Relaxed structures: P4/mmm MnIr(101) on P4/mmm MnPt(101)

1 cell of MnIr(101) on 1 of MnPt(101), with [1-1-1] along [1-1-1]; the film is strained by +3.6% and +2.2% in the plane and −3.2% along its normal. The learned potential PET-MAD placed the film on the substrate, for up to three pairs of terminations. DFT then relaxed up to 6 Å on each side of the interface, with the rest of the substrate held and the rest of the film rigid, and the same atoms of each slab alone.

The interface (12 Ir, 24 Mn and 12 Pt atoms), relaxed in r2SCAN+rVV10:
48
Lattice="5.4112 0 0 2.4604 4.8195 0 0 0 38.4" pbc="T T F"
Mn 0.495 0.303 7.29
Pt 3.2 0.303 7.29
Pt 1.725 2.713 7.29
Mn 4.431 2.713 7.29
Mn 1.97 1.206 9.524
Pt 4.676 1.206 9.524
Pt 3.2 3.616 9.524
Mn 5.906 3.616 9.524
Mn 3.445 2.11 11.758
Pt 6.151 2.11 11.758
Pt 4.676 4.519 11.758
Mn 7.381 4.519 11.758
Mn 0.984 0.603 13.992
Pt 3.687 0.601 13.98
Pt 2.211 3.011 13.98
Mn 4.92 3.012 13.992
Mn 2.458 1.505 16.228
Pt 5.146 1.495 16.205
Pt 3.671 3.905 16.205
Mn 6.394 3.915 16.228
Pt 6.617 2.395 18.415
Pt 5.142 4.805 18.415
Mn 3.928 2.406 18.481
Mn 7.864 4.816 18.481
Mn 2.454 1.503 20.625
Ir 5.18 1.516 20.648
Ir 3.705 3.926 20.648
Mn 6.39 3.913 20.625
Mn 3.899 2.388 22.767
Ir 6.614 2.394 22.782
Ir 5.139 4.804 22.782
Mn 7.835 4.798 22.767
Mn 1.412 0.866 24.914
Ir 4.12 0.868 24.922
Ir 2.645 3.277 24.922
Mn 5.348 3.275 24.914
Mn 2.893 1.773 27.065
Ir 5.599 1.773 27.065
Ir 4.123 4.182 27.065
Mn 6.829 4.182 27.065
Mn 0.394 0.243 29.171
Ir 3.099 0.243 29.171
Ir 1.624 2.652 29.171
Mn 4.33 2.652 29.171
Mn 1.831 1.122 31.276
Ir 4.536 1.122 31.276
Ir 3.061 3.532 31.276
Mn 5.766 3.532 31.276

The slab of P4/mmm MnPt(101) alone (12 Mn and 12 Pt atoms), relaxed in r2SCAN+rVV10:
24
Lattice="5.4112 0 0 2.4604 4.8195 0 0 0 25.6" pbc="T T F"
Mn 0.495 0.303 7.215
Pt 3.2 0.303 7.215
Pt 1.725 2.713 7.215
Mn 4.431 2.713 7.215
Mn 1.97 1.206 9.449
Pt 4.676 1.206 9.449
Pt 3.2 3.616 9.449
Mn 5.906 3.616 9.449
Mn 3.445 2.11 11.683
Pt 6.151 2.11 11.683
Pt 4.676 4.519 11.683
Mn 7.381 4.519 11.683
Mn 0.976 0.598 13.922
Pt 3.681 0.597 13.906
Pt 2.206 3.007 13.906
Mn 4.912 3.008 13.922
Pt 5.123 1.48 16.145
Pt 3.648 3.89 16.145
Mn 2.431 1.489 16.16
Mn 6.367 3.898 16.16
Pt 2.768 0.039 18.31
Pt 1.293 2.448 18.31
Mn 0.046 0.028 18.46
Mn 3.981 2.438 18.46

The strained slab of P4/mmm MnIr(101) alone (12 Ir and 12 Mn atoms), relaxed in r2SCAN+rVV10:
24
Lattice="5.4112 0 0 2.4604 4.8195 0 0 0 24" pbc="T T F"
Mn 2.455 1.506 6.577
Mn 6.391 3.916 6.577
Ir 5.162 1.507 6.69
Ir 3.687 3.917 6.69
Mn 3.882 2.38 8.758
Ir 6.595 2.384 8.772
Ir 5.119 4.794 8.772
Mn 7.818 4.79 8.758
Mn 1.414 0.869 10.902
Ir 4.118 0.868 10.907
Ir 2.643 3.278 10.907
Mn 5.35 3.279 10.902
Mn 2.894 1.775 13.053
Ir 5.599 1.775 13.053
Ir 4.124 4.185 13.053
Mn 6.83 4.185 13.053
Mn 0.395 0.245 15.158
Ir 3.1 0.245 15.158
Ir 1.625 2.655 15.158
Mn 4.331 2.655 15.158
Mn 1.832 1.125 17.263
Ir 4.537 1.125 17.263
Ir 3.062 3.534 17.263
Mn 5.767 3.534 17.263
